Relaxed structures from a DFT study of In on P's site at the P core of the perfect 60° dislocation in InP (F-43m)

They can include metastable forms and reference structures, such as a clean host or a free molecule. Learned potentials proposed many of the starting structures, and made any amorphous part.

The defect in the perfect supercell (In289P287), relaxed in r2SCAN with forces of up to 0.10 eV/Å left:
576
Lattice="21.7031 -20.4618 0 21.7031 20.4618 0 0 0 16.707" pbc="T T T"
P 21.711 -17.895 0.008
In 24.122 -17.044 0.004
P 16.885 -14.482 0.008
P 24.12 -14.487 0
In 19.297 -13.636 0.005
P 12.058 -11.08 0.005
P 19.294 -11.08 0.001
In 14.47 -10.23 0.004
P 14.469 -7.673 0.002
In 9.647 -6.818 0.004
In 16.88 -6.822 -0.001
P 9.647 -4.261 0.004
In 4.833 -3.406 0.007
In 12.058 -3.41 0
P 12.057 -0.852 -0.002
P 4.827 -0.849 0.006
P 41.013 -0.846 0.019
In 0.015 0.011 0.013
In 7.238 0.003 0.002
In 28.931 0.01 0.002
In 36.192 0.027 0.018
P 7.237 2.56 0
P 28.933 2.566 0.003
P 36.181 2.582 0.015
In 31.342 3.426 0.007
In 38.592 3.425 0.013
P 24.115 5.969 -0.001
P 31.346 5.983 0.006
In 26.525 6.824 0.002
In 33.761 6.824 0.008
P 26.527 9.381 0.004
In 21.706 10.23 0.001
In 28.937 10.238 0.006
P 21.711 12.788 0.007
P 28.939 12.794 0.006
In 16.897 13.616 0.011
In 24.121 13.644 0.008
P 24.127 16.202 0.013
In 33.709 -3.144 0.079
P 33.722 -0.643 0.071
In 19.409 17.063 0.062
P 38.745 -4.295 0.157
In 34.964 -6.793 2.029
In 20.501 -17.049 2.097
P 20.501 -14.491 2.093
P 27.736 -14.488 2.084
In 15.677 -13.634 2.097
In 22.913 -13.638 2.089
P 15.676 -11.078 2.093
P 22.913 -11.081 2.085
P 30.149 -11.075 2.075
In 10.853 -10.228 2.094
In 18.088 -10.23 2.09
In 25.325 -10.227 2.081
P 10.853 -7.671 2.092
P 18.086 -7.673 2.087
P 25.329 -7.669 2.077
P 32.561 -7.663 2.067
In 13.264 -6.82 2.09
In 20.497 -6.822 2.084
In 27.743 -6.815 2.068
P 6.034 -4.258 2.098
P 13.261 -4.263 2.088
P 20.491 -4.266 2.082
P 27.719 -4.257 2.08
P 34.957 -4.226 2.07
In 8.445 -3.407 2.093
In 15.671 -3.411 2.084
In 22.899 -3.41 2.082
In 30.128 -3.399 2.08
In 37.382 -3.403 2.131
P 15.673 -0.854 2.083
P 22.905 -0.853 2.082
P 1.218 -0.848 2.102
P 8.443 -0.85 2.091
P 30.131 -0.837 2.097
P 37.382 -0.846 2.107
In 3.626 0.007 2.096
In 10.854 0.002 2.087
In 18.085 -0.004 2.081
In 25.315 0.003 2.083
In 39.797 0.001 2.104
P 3.623 2.564 2.092
P 10.853 2.559 2.085
P 18.087 2.553 2.08
P 25.319 2.56 2.086
P 32.535 2.636 2.126
P 39.793 2.56 2.099
In 6.034 3.417 2.088
In 13.264 3.411 2.081
In 20.497 3.409 2.082
In 27.729 3.417 2.092
In 34.968 3.424 2.104
P 13.265 5.968 2.078
P 20.5 5.966 2.083
P 27.731 5.974 2.091
P 34.968 5.981 2.099
In 8.444 6.828 2.08
In 15.678 6.813 2.078
In 22.91 6.821 2.087
In 30.14 6.831 2.095
P 15.684 9.37 2.076
P 22.912 9.378 2.09
P 30.143 9.387 2.094
In 10.858 10.238 2.069
In 18.097 10.219 2.092
In 25.322 10.234 2.092
P 18.102 12.772 2.102
P 25.325 12.791 2.096
In 20.51 13.636 2.1
In 27.735 13.647 2.095
In 22.958 17.056 2.122
In 32.509 0.096 2.169
P 20.564 16.192 2.151
P 14.467 12.805 4.127
P 21.706 -17.903 4.185
In 24.117 -17.049 4.18
P 16.881 -14.493 4.184
P 24.117 -14.492 4.177
In 19.293 -13.641 4.181
In 26.529 -13.638 4.173
P 12.058 -11.077 4.184
P 19.293 -11.084 4.178
P 26.53 -11.08 4.17
In 14.469 -10.229 4.182
In 21.705 -10.232 4.174
In 28.941 -10.226 4.165
P 14.468 -7.672 4.179
P 21.705 -7.674 4.17
P 28.94 -7.668 4.162
In 9.649 -6.818 4.182
In 16.879 -6.822 4.175
In 24.117 -6.82 4.165
In 31.352 -6.813 4.157
P 9.649 -4.261 4.181
P 16.873 -4.265 4.172
P 24.105 -4.263 4.168
P 31.349 -4.254 4.16
P 38.589 -4.262 4.217
In 4.843 -3.405 4.193
In 12.059 -3.409 4.177
In 19.282 -3.415 4.167
In 26.514 -3.407 4.168
In 33.762 -3.4 4.179
P 12.058 -0.852 4.175
P 19.29 -0.859 4.167
P 40.999 -0.852 4.194
P 4.829 -0.848 4.185
P 26.514 -0.849 4.175
P 33.754 -0.838 4.196
In 0.005 0.001 4.188
In 7.239 0.005 4.18
In 14.469 -0.001 4.172
In 21.698 0 4.168
In 28.921 0.01 4.183
In 36.17 0.006 4.194
P 7.238 2.562 4.176
P 14.47 2.557 4.169
P 21.703 2.556 4.169
P 28.93 2.568 4.184
P 36.171 2.563 4.191
In 9.649 3.415 4.173
In 16.882 3.405 4.168
In 24.112 3.413 4.172
In 38.585 3.411 4.187
In 31.329 3.454 4.213
P 9.649 5.973 4.168
P 16.885 5.962 4.165
P 24.117 5.969 4.174
P 31.34 6.003 4.196
In 12.06 6.826 4.165
In 19.297 6.814 4.173
In 26.526 6.826 4.179
In 33.761 6.828 4.188
P 12.061 9.385 4.16
P 19.301 9.369 4.179
P 26.529 9.382 4.18
In 14.472 10.243 4.151
In 21.71 10.227 4.181
In 28.938 10.238 4.182
P 21.713 12.784 4.188
P 28.941 12.794 4.183
In 16.884 13.642 4.176
In 24.123 13.641 4.187
P 24.142 16.198 4.21
In 19.299 17.052 4.201
P 32.555 -7.669 6.246
In 27.729 -6.818 6.25
In 34.969 -6.821 6.226
In 22.886 -3.411 6.247
In 30.135 -3.406 6.245
In 15.677 6.821 6.247
P 15.677 9.38 6.238
In 10.853 10.235 6.249
In 20.497 -17.054 6.272
P 20.497 -14.496 6.269
P 27.733 -14.492 6.261
In 15.674 -13.643 6.272
In 22.909 -13.642 6.265
P 15.673 -11.086 6.269
P 22.909 -11.085 6.262
P 30.145 -11.081 6.254
In 10.853 -10.228 6.274
In 18.085 -10.234 6.266
In 25.321 -10.231 6.258
P 10.853 -7.671 6.271
P 18.083 -7.677 6.263
P 25.318 -7.674 6.255
In 13.264 -6.821 6.268
In 20.495 -6.825 6.258
P 6.043 -4.26 6.279
P 13.262 -4.264 6.266
P 20.481 -4.268 6.255
P 27.723 -4.26 6.251
P 34.966 -4.262 6.265
In 8.451 -3.407 6.272
In 15.672 -3.413 6.262
In 37.379 -3.413 6.303
P 1.207 -0.853 6.277
P 15.674 -0.856 6.26
P 22.899 -0.854 6.257
P 37.374 -0.854 6.283
P 8.444 -0.85 6.268
P 30.135 -0.847 6.265
In 3.619 0.001 6.272
In 10.855 0.002 6.264
In 18.086 -0.01 6.256
In 25.307 0.006 6.26
In 32.547 0.005 6.285
In 39.787 -0.002 6.281
P 18.091 2.545 6.25
P 3.618 2.559 6.269
P 10.854 2.56 6.26
P 25.312 2.562 6.263
P 32.548 2.565 6.279
P 39.788 2.556 6.276
In 6.03 3.412 6.264
In 13.266 3.411 6.257
In 20.499 3.404 6.259
In 27.721 3.42 6.268
In 34.963 3.411 6.28
P 13.266 5.969 6.252
P 20.504 5.961 6.259
P 27.728 5.977 6.27
P 34.964 5.969 6.275
In 8.442 6.823 6.257
In 22.913 6.818 6.263
In 30.134 6.842 6.283
P 22.918 9.374 6.266
P 30.14 9.395 6.276
In 18.089 10.229 6.26
In 25.326 10.231 6.27
P 18.089 12.788 6.265
P 25.33 12.788 6.273
In 20.501 13.64 6.271
In 27.738 13.645 6.272
P 20.497 16.198 6.292
In 22.91 17.052 6.283
In 26.525 -13.643 8.35
P 26.524 -11.085 8.347
In 21.699 -10.236 8.35
In 28.936 -10.233 8.343
P 21.696 -7.679 8.347
P 28.932 -7.675 8.339
In 24.106 -6.826 8.342
In 31.343 -6.821 8.336
P 24.079 -4.268 8.334
P 31.334 -4.262 8.334
In 19.286 -3.415 8.348
In 26.478 -3.408 8.317
P 19.288 -0.859 8.347
P 26.513 -0.85 8.344
In 14.469 -0.004 8.348
In 21.698 -0.004 8.348
In 28.923 0.011 8.347
P 14.47 2.553 8.344
P 21.701 2.554 8.349
In 9.647 3.41 8.348
In 16.886 3.391 8.336
P 16.893 5.944 8.321
P 9.647 5.968 8.345
In 12.06 6.818 8.342
In 19.297 6.814 8.344
P 12.059 9.376 8.336
P 19.301 9.372 8.343
In 14.472 10.225 8.329
P 14.471 12.784 8.312
P 21.701 -17.907 8.361
In 24.112 -17.054 8.357
P 16.877 -14.499 8.361
P 24.113 -14.496 8.354
In 19.289 -13.646 8.357
P 12.057 -11.086 8.361
P 19.288 -11.089 8.354
In 14.468 -10.234 8.358
P 14.468 -7.676 8.356
In 9.649 -6.818 8.36
In 16.879 -6.825 8.352
P 9.651 -4.262 8.36
P 16.876 -4.267 8.351
P 38.568 -4.266 8.403
In 4.829 -3.407 8.361
In 12.061 -3.41 8.355
In 33.751 -3.416 8.351
P 4.825 -0.85 8.36
P 12.058 -0.854 8.351
P 33.752 -0.856 8.371
P 40.991 -0.857 8.37
In 7.236 0.001 8.355
In 36.166 -0.006 8.372
P 7.235 2.559 8.352
P 28.929 2.567 8.354
P 36.167 2.553 8.369
In 24.11 3.411 8.353
In 31.341 3.419 8.363
In 38.58 3.404 8.365
P 24.113 5.968 8.355
P 31.345 5.976 8.363
In 26.523 6.824 8.359
In 33.76 6.818 8.366
P 26.527 9.381 8.36
In 21.71 10.227 8.351
In 28.935 10.241 8.364
P 21.716 12.785 8.352
P 28.939 12.796 8.363
In 16.882 13.638 8.354
In 24.124 13.641 8.358
P 24.123 16.199 8.365
In 19.282 17.046 8.379
In 21.7 20.459 8.364
In 20.492 -17.058 10.45
P 20.493 -14.5 10.446
P 27.731 -14.496 10.437
In 22.904 -13.647 10.442
P 15.673 -11.089 10.447
P 22.902 -11.09 10.438
P 30.143 -11.087 10.431
In 10.852 -10.23 10.448
In 18.084 -10.236 10.443
In 25.313 -10.238 10.434
P 10.853 -7.673 10.447
P 18.083 -7.678 10.441
P 25.308 -7.681 10.431
P 32.55 -7.679 10.422
In 13.264 -6.822 10.444
In 20.494 -6.826 10.437
In 27.718 -6.829 10.426
In 34.962 -6.828 10.398
P 6.033 -4.259 10.449
P 13.263 -4.264 10.443
P 20.489 -4.268 10.436
P 27.652 -4.272 10.404
In 8.444 -3.409 10.446
In 15.673 -3.413 10.44
In 22.898 -3.413 10.434
In 30.037 -3.4 10.361
P 8.441 -0.852 10.444
P 15.673 -0.856 10.437
P 22.903 -0.856 10.436
P 30.125 -0.846 10.433
In 3.618 0.001 10.448
In 10.852 -0.002 10.44
In 18.085 -0.005 10.436
In 25.312 0 10.436
P 3.617 2.557 10.444
P 10.851 2.554 10.436
P 18.086 2.551 10.432
P 25.316 2.557 10.44
In 6.029 3.409 10.44
In 13.263 3.402 10.433
In 20.496 3.407 10.436
In 27.725 3.414 10.445
P 13.265 5.957 10.428
P 20.498 5.964 10.436
P 27.729 5.972 10.446
In 8.44 6.818 10.433
In 15.689 6.774 10.408
In 22.908 6.821 10.442
In 30.138 6.83 10.448
P 15.705 9.319 10.379
P 22.911 9.378 10.443
P 30.142 9.386 10.449
In 10.854 10.224 10.425
In 18.097 10.222 10.431
In 25.321 10.233 10.447
P 18.108 12.78 10.428
P 25.324 12.79 10.449
In 20.514 13.636 10.439
In 27.733 13.646 10.45
In 15.672 -13.647 10.45
P 34.93 -4.267 10.46
In 37.353 -3.417 10.501
P 1.207 -0.853 10.452
P 37.371 -0.861 10.463
In 32.54 0.008 10.451
In 39.785 -0.008 10.461
P 39.783 2.55 10.455
P 32.545 2.566 10.451
In 34.965 3.397 10.463
P 34.965 5.958 10.454
P 20.51 16.194 10.453
In 22.918 17.053 10.452
In 33.492 -3.454 12.448
P 14.555 12.648 12.371
P 21.702 -17.908 12.537
In 24.114 -17.055 12.533
P 16.875 -14.505 12.538
P 24.111 -14.498 12.53
In 19.287 -13.649 12.534
In 26.522 -13.648 12.526
P 12.057 -11.083 12.536
P 19.288 -11.09 12.531
P 26.516 -11.093 12.522
In 14.469 -10.232 12.534
In 21.7 -10.236 12.528
In 28.926 -10.244 12.517
P 14.468 -7.675 12.532
P 21.699 -7.678 12.526
P 28.916 -7.691 12.515
In 9.647 -6.819 12.535
In 16.879 -6.823 12.529
In 24.11 -6.824 12.523
In 31.33 -6.849 12.512
P 9.648 -4.262 12.534
P 16.877 -4.266 12.528
P 24.099 -4.267 12.523
P 31.137 -4.298 12.46
In 4.83 -3.407 12.537
In 12.058 -3.411 12.531
In 19.287 -3.414 12.525
In 26.508 -3.41 12.522
P 4.824 -0.851 12.536
P 12.057 -0.854 12.528
P 19.29 -0.857 12.524
P 26.516 -0.852 12.525
P 33.731 -0.88 12.537
P 40.995 -0.858 12.548
In 0 -0.003 12.542
In 7.235 0 12.532
In 14.469 -0.003 12.526
In 21.7 -0.002 12.525
In 28.926 0.002 12.527
P 7.233 2.556 12.529
P 14.469 2.554 12.523
P 21.701 2.555 12.525
P 28.932 2.561 12.531
In 9.645 3.405 12.525
In 16.882 3.401 12.522
In 24.112 3.41 12.528
In 31.339 3.427 12.534
In 38.573 3.396 12.544
P 9.642 5.961 12.522
P 16.883 5.956 12.517
P 24.114 5.968 12.53
P 31.344 5.982 12.535
In 12.055 6.805 12.517
In 19.293 6.815 12.523
In 26.524 6.824 12.534
In 33.76 6.822 12.538
P 12.058 9.361 12.511
P 19.296 9.373 12.524
P 26.526 9.381 12.535
In 14.499 10.117 12.468
In 21.706 10.231 12.531
In 28.936 10.237 12.536
P 21.708 12.788 12.536
P 28.939 12.793 12.537
In 16.912 13.635 12.518
In 24.119 13.641 12.537
P 24.125 16.199 12.538
In 19.305 17.044 12.542
P 38.593 -4.267 12.581
In 36.161 -0.047 12.562
P 36.164 2.523 12.552
In 35.071 -6.997 14.417
In 20.504 -17.048 14.626
P 20.5 -14.491 14.623
P 27.73 -14.496 14.615
In 15.675 -13.641 14.625
In 22.911 -13.64 14.619
P 15.674 -11.084 14.622
P 22.909 -11.083 14.616
P 30.138 -11.091 14.605
In 10.852 -10.229 14.624
In 18.086 -10.233 14.62
In 25.32 -10.231 14.613
P 10.852 -7.671 14.623
P 18.085 -7.675 14.617
P 25.318 -7.674 14.611
P 32.583 -7.681 14.584
In 13.264 -6.821 14.62
In 20.496 -6.824 14.614
In 27.729 -6.82 14.608
P 6.034 -4.26 14.625
P 13.262 -4.263 14.619
P 20.49 -4.266 14.613
P 27.704 -4.262 14.617
In 34.965 -4.263 14.619
In 8.444 -3.409 14.622
In 15.673 -3.412 14.616
In 22.899 -3.411 14.612
In 30.111 -3.402 14.626
P 1.211 -0.852 14.629
P 8.441 -0.851 14.62
P 15.674 -0.855 14.614
P 22.905 -0.854 14.613
P 30.132 -0.845 14.618
In 3.621 0.002 14.625
In 10.853 0 14.617
In 18.085 -0.005 14.612
In 25.315 0.001 14.615
In 32.536 0.027 14.612
In 39.797 0.009 14.639
P 3.618 2.559 14.622
P 10.852 2.557 14.614
P 18.087 2.552 14.611
P 25.318 2.559 14.616
P 32.545 2.583 14.62
P 39.795 2.566 14.633
In 6.03 3.409 14.618
In 13.264 3.407 14.611
In 20.497 3.408 14.613
In 27.728 3.414 14.619
In 34.965 3.412 14.63
P 13.265 5.964 14.608
P 20.498 5.965 14.613
P 27.73 5.972 14.621
P 34.966 5.97 14.626
In 8.439 6.814 14.611
In 15.681 6.805 14.61
In 22.909 6.821 14.617
In 30.139 6.831 14.625
P 15.683 9.36 14.604
P 22.911 9.378 14.62
P 30.142 9.387 14.624
In 10.847 10.221 14.598
In 18.091 10.224 14.611
In 25.321 10.233 14.623
P 18.096 12.782 14.619
P 25.323 12.791 14.626
In 20.506 13.64 14.627
In 27.734 13.645 14.625
P 20.518 16.199 14.634
In 22.926 17.052 14.628
P 37.396 -0.877 14.654
In 37.576 -3.453 14.817
In 26.532 -13.633 16.703
P 26.535 -11.074 16.7
In 21.705 -10.23 16.705
In 28.948 -10.216 16.693
P 21.703 -7.673 16.703
P 28.967 -7.654 16.686
In 24.113 -6.821 16.7
In 31.389 -6.793 16.676
P 16.877 -4.265 16.704
P 24.1 -4.263 16.701
P 31.362 -4.226 16.702
In 19.287 -3.413 16.701
In 26.506 -3.407 16.702
P 19.29 -0.856 16.701
P 26.521 -0.849 16.704
In 14.469 -0.001 16.702
In 21.7 -0.001 16.701
P 14.469 2.556 16.7
P 21.703 2.556 16.701
In 9.649 3.412 16.703
In 16.882 3.403 16.7
In 24.113 3.412 16.704
P 9.649 5.97 16.7
P 16.885 5.959 16.699
In 12.061 6.822 16.695
In 19.295 6.818 16.701
P 12.063 9.381 16.688
P 19.295 9.375 16.703
In 14.48 10.223 16.694
P 14.475 12.784 16.655
